Relaxed surfaces of IrW (Pmma)

Miller indices refer to the conventional cell with roughly a = 4.5 Å, b = 2.8 Å, c = 4.8 Å. A slab's termination, or an adsorbate's site, needn't be the most stable one. Unless it was free, the lattice is the bulk crystal's, which may come from another functional.

A (001) slab (6 Ir and 6 W atoms), relaxed in r2SCAN:
12
Lattice="2.7659 0 0 0 4.4565 0 0 0 27.5129" pbc="T T F"
Ir 0 3.342 7.454
W 1.383 1.114 8.106
W 1.383 3.342 9.756
Ir 0 1.114 10.467
Ir 0 3.342 12.184
W 1.383 1.114 12.933
W 1.383 3.342 14.58
Ir 0 1.114 15.329
Ir 0 3.342 17.046
W 1.383 1.114 17.757
W 1.383 3.342 19.407
Ir 0 1.114 20.059

A (100) slab (8 Ir and 8 W atoms), relaxed in r2SCAN:
16
Lattice="2.7659 0 0 0 4.8266 0 0 0 30.3376" pbc="T T F"
Ir 0 0.838 7.414
W 1.383 3.213 7.492
W 1.383 1.565 9.548
Ir 0 3.951 9.602
Ir 0 0.848 11.807
W 1.383 3.234 11.87
W 1.383 1.575 14.03
Ir 0 3.975 14.063
Ir 0 0.852 16.274
W 1.383 3.251 16.308
W 1.383 1.593 18.467
Ir 0 3.979 18.531
Ir 0 0.876 20.735
W 1.383 3.261 20.79
W 1.383 1.613 22.845
Ir 0 3.989 22.924

A (011) slab (14 Ir and 14 W atoms), relaxed in r2SCAN:
28
Lattice="4.4565 0 0 0 5.563 0 0 0 29.9876" pbc="T T F"
W 3.342 1.987 7.545
Ir 3.342 4.79 7.487
Ir 1.114 0.832 8.161
W 1.114 3.587 8.274
W 3.342 0.678 9.773
Ir 3.342 3.4 9.795
W 1.114 2.091 10.588
Ir 1.114 4.896 10.599
Ir 3.342 2.073 12.175
W 3.342 4.857 12.212
W 1.114 0.766 13.02
Ir 1.114 3.554 13.01
Ir 3.342 0.698 14.58
W 3.342 3.505 14.583
Ir 1.114 2.177 15.407
W 1.114 4.933 15.405
W 3.342 2.109 16.967
Ir 3.342 4.884 16.977
Ir 1.114 0.801 17.813
W 1.114 3.581 17.776
W 3.342 0.784 19.4
Ir 3.342 3.542 19.389
W 1.114 2.197 20.215
Ir 1.114 5.037 20.192
W 3.342 4.851 21.714
Ir 3.342 2.043 21.827
W 1.114 0.887 22.442
Ir 1.114 3.647 22.5

A (111) slab (14 Ir and 14 W atoms), relaxed in r2SCAN:
28
Lattice="5.245 0 0 1.4586 5.3684 0 0 0 27.7453" pbc="T T F"
Ir 3.971 2.633 7.431
W 4.549 5.153 7.494
Ir 0.454 0.555 7.736
W 1.416 3.132 7.745
Ir 2.403 1.503 9.477
W 3.092 4.197 9.495
W 5.034 2.22 9.795
Ir 5.721 4.838 9.767
Ir 0.942 0.499 11.593
W 1.675 3.172 11.621
W 3.569 1.156 11.933
Ir 4.3 3.83 11.921
W 5.456 2.136 13.712
Ir 6.194 4.846 13.711
W 2.117 0.146 14.033
Ir 2.837 2.804 14.035
W 4.003 1.126 15.812
Ir 4.731 3.82 15.824
W 2.111 4.478 16.124
Ir 1.385 1.783 16.152
W 2.539 0.062 17.95
Ir 3.311 2.812 17.978
Ir 5.17 0.779 18.269
W 5.939 3.454 18.25
Ir 1.874 1.727 20.01
W 2.37 4.519 20
W 4.483 2.497 20.251
Ir 5.06 5.017 20.314
